Relaxed structures from a DFT study of Si2H6 adsorbed on Mo(110) precovered with 5.3 Cl per nm²

They can include metastable forms and reference structures, such as a clean host or a free molecule. Learned potentials proposed many of the starting structures, and made any amorphous part.

A slab (Cl6H6Mo64Si2), relaxed in rev-vdW-DF2 with the first 32 atoms held:
78
Lattice="10.9074 0 0 -3.6358 10.2836 0 0 0 22.5" pbc="T T F"
Mo 0 0 6
Mo 2.727 0 6
Mo 5.454 0 6
Mo 8.181 0 6
Mo -0.909 2.571 6
Mo 1.818 2.571 6
Mo 4.545 2.571 6
Mo 7.272 2.571 6
Mo -1.818 5.142 6
Mo 0.909 5.142 6
Mo 3.636 5.142 6
Mo 6.363 5.142 6
Mo -2.727 7.713 6
Mo 0 7.713 6
Mo 2.727 7.713 6
Mo 5.454 7.713 6
Mo 0.909 1.285 8.226
Mo 3.636 1.285 8.226
Mo 6.363 1.285 8.226
Mo 9.089 1.285 8.226
Mo 0 3.856 8.226
Mo 2.727 3.856 8.226
Mo 5.454 3.856 8.226
Mo 8.181 3.856 8.226
Mo -0.909 6.427 8.226
Mo 1.818 6.427 8.226
Mo 4.545 6.427 8.226
Mo 7.272 6.427 8.226
Mo -1.818 8.998 8.226
Mo 0.909 8.998 8.226
Mo 3.636 8.998 8.226
Mo 6.363 8.998 8.226
Mo 5.441 -0.001 10.428
Mo 4.548 2.567 10.436
Mo -0.017 7.696 10.431
Mo 0.016 0.005 10.462
Mo -0.884 2.578 10.451
Mo 1.836 2.57 10.459
Mo 7.286 2.585 10.452
Mo 0.93 5.13 10.465
Mo 3.647 5.127 10.461
Mo 6.341 5.149 10.463
Mo 9.065 5.16 10.465
Mo 2.74 7.702 10.49
Mo 5.46 7.715 10.463
Mo 8.166 7.744 10.498
Mo -0.922 10.281 10.476
Mo 4.543 10.278 10.473
Mo 9.061 1.321 12.631
Mo 8.221 3.824 12.616
Mo -0.102 3.899 12.605
Mo 5.43 3.881 12.612
Mo -0.802 6.35 12.597
Mo 1.754 6.463 12.616
Mo 0.915 8.975 12.627
Mo 3.621 9.036 12.631
Mo 0.912 1.288 12.691
Mo 3.607 1.327 12.657
Mo 6.349 1.267 12.672
Mo 2.785 3.813 12.688
Mo 7.247 6.417 12.667
Mo 4.576 6.462 12.67
Mo -1.81 8.978 12.683
Mo 6.324 9.018 12.687
Si 4.979 0.333 14.546
H 3.491 1.204 14.495
H 9.241 1.346 14.504
Cl 6.846 4.656 14.547
H 0.885 8.988 14.48
Cl 1.018 3.035 14.585
Cl 2.977 5.602 14.564
Cl -1.93 7.115 14.576
Cl 4.883 8.164 14.601
Cl -3.05 9.978 14.593
Si 7.649 1.262 14.878
H 7.733 0.098 15.818
H 7.55 2.424 15.818
H 5.059 0.329 16.039

A slab (Cl6H6Mo64Si2), relaxed in rev-vdW-DF2 with the first 32 atoms held:
78
Lattice="10.9074 0 0 -3.6358 10.2836 0 0 0 22.5" pbc="T T F"
Mo 0 0 6
Mo 2.727 0 6
Mo 5.454 0 6
Mo 8.181 0 6
Mo -0.909 2.571 6
Mo 1.818 2.571 6
Mo 4.545 2.571 6
Mo 7.272 2.571 6
Mo -1.818 5.142 6
Mo 0.909 5.142 6
Mo 3.636 5.142 6
Mo 6.363 5.142 6
Mo -2.727 7.713 6
Mo 0 7.713 6
Mo 2.727 7.713 6
Mo 5.454 7.713 6
Mo 0.909 1.285 8.226
Mo 3.636 1.285 8.226
Mo 6.363 1.285 8.226
Mo 9.089 1.285 8.226
Mo 0 3.856 8.226
Mo 2.727 3.856 8.226
Mo 5.454 3.856 8.226
Mo 8.181 3.856 8.226
Mo -0.909 6.427 8.226
Mo 1.818 6.427 8.226
Mo 4.545 6.427 8.226
Mo 7.272 6.427 8.226
Mo -1.818 8.998 8.226
Mo 0.909 8.998 8.226
Mo 3.636 8.998 8.226
Mo 6.363 8.998 8.226
Mo 2.731 0.006 10.431
Mo 5.438 0.001 10.42
Mo 4.559 2.568 10.431
Mo 7.294 2.575 10.423
Mo -0.018 7.71 10.426
Mo -3.632 10.282 10.41
Mo -0.892 2.582 10.472
Mo 1.825 2.563 10.468
Mo 0.907 5.144 10.506
Mo 3.647 5.135 10.489
Mo 6.344 5.15 10.464
Mo -1.815 5.158 10.501
Mo -2.717 7.724 10.453
Mo 2.75 7.688 10.506
Mo 5.462 7.708 10.489
Mo 4.535 10.274 10.461
Mo 9.143 1.25 12.615
Mo 0.954 1.25 12.64
Mo 3.636 1.32 12.627
Mo 0.006 3.821 12.647
Mo 8.201 3.847 12.602
Mo 5.508 3.852 12.598
Mo 7.25 6.442 12.63
Mo 1.715 6.481 12.619
Mo 0.935 8.982 12.626
Mo 3.582 9.032 12.617
Mo 6.312 9.002 12.634
Mo -1.907 9.053 12.57
Mo 6.387 1.304 12.654
Mo 2.782 3.849 12.691
Mo -0.86 6.409 12.746
Mo 4.58 6.428 12.88
Si 5.045 0.357 14.531
H 3.574 1.177 14.48
H 9.331 1.338 14.479
H 0.836 9.053 14.472
Cl 1.244 2.748 14.597
Cl -1.31 4.63 14.594
Cl 6.057 5.258 14.61
Cl 2.838 5.641 14.609
Cl -2.141 7.643 14.568
Cl 4.87 8.334 14.617
Si 7.71 1.478 14.822
H 7.682 2.747 15.626
H 7.726 0.412 15.879
H 5.147 0.343 16.023

A slab (Cl6H6Mo64Si2), relaxed in rev-vdW-DF2 with the first 32 atoms held:
78
Lattice="10.9074 0 0 -3.6358 10.2836 0 0 0 27.5" pbc="T T F"
Mo 0 0 6
Mo 2.727 0 6
Mo 5.454 0 6
Mo 8.181 0 6
Mo -0.909 2.571 6
Mo 1.818 2.571 6
Mo 4.545 2.571 6
Mo 7.272 2.571 6
Mo -1.818 5.142 6
Mo 0.909 5.142 6
Mo 3.636 5.142 6
Mo 6.363 5.142 6
Mo -2.727 7.713 6
Mo 0 7.713 6
Mo 2.727 7.713 6
Mo 5.454 7.713 6
Mo 0.909 1.285 8.226
Mo 3.636 1.285 8.226
Mo 6.363 1.285 8.226
Mo 9.089 1.285 8.226
Mo 0 3.856 8.226
Mo 2.727 3.856 8.226
Mo 5.454 3.856 8.226
Mo 8.181 3.856 8.226
Mo -0.909 6.427 8.226
Mo 1.818 6.427 8.226
Mo 4.545 6.427 8.226
Mo 7.272 6.427 8.226
Mo -1.818 8.998 8.226
Mo 0.909 8.998 8.226
Mo 3.636 8.998 8.226
Mo 6.363 8.998 8.226
Mo 7.29 2.588 10.445
Mo 5.473 7.73 10.445
Mo 8.178 0.006 10.467
Mo -0.9 2.574 10.465
Mo 1.821 2.557 10.473
Mo 4.532 2.564 10.454
Mo 0.919 5.121 10.486
Mo 3.644 5.135 10.471
Mo 6.36 5.147 10.467
Mo 9.086 5.137 10.458
Mo -2.718 7.716 10.465
Mo 0.003 7.7 10.473
Mo 2.714 7.706 10.454
Mo -0.899 10.263 10.486
Mo 1.826 10.277 10.472
Mo 7.269 10.279 10.458
Mo 0.985 1.254 12.635
Mo 3.629 1.324 12.622
Mo 6.335 1.29 12.606
Mo 8.998 1.286 12.623
Mo 5.492 3.845 12.606
Mo -0.089 3.938 12.644
Mo -0.834 6.395 12.634
Mo 4.518 6.431 12.605
Mo 7.179 6.426 12.623
Mo 1.811 6.467 12.621
Mo 3.674 8.987 12.605
Mo -1.908 9.079 12.644
Mo 2.829 3.799 12.728
Mo 8.266 3.78 12.655
Mo 1.011 8.942 12.727
Mo 6.448 8.922 12.654
Cl 4.94 0.518 14.581
Cl 1.118 2.921 14.554
Cl 6.961 4.701 14.56
Cl 3.121 5.656 14.576
Cl -0.7 8.063 14.553
Cl 5.145 9.85 14.557
H 3.949 3.083 17.057
H 7.278 1.693 17.558
H 5.352 4.749 18.119
Si 4.71 3.413 18.303
Si 6.333 1.773 18.714
H 5.689 0.437 18.891
H 3.747 3.497 19.44
H 7.111 2.096 19.946
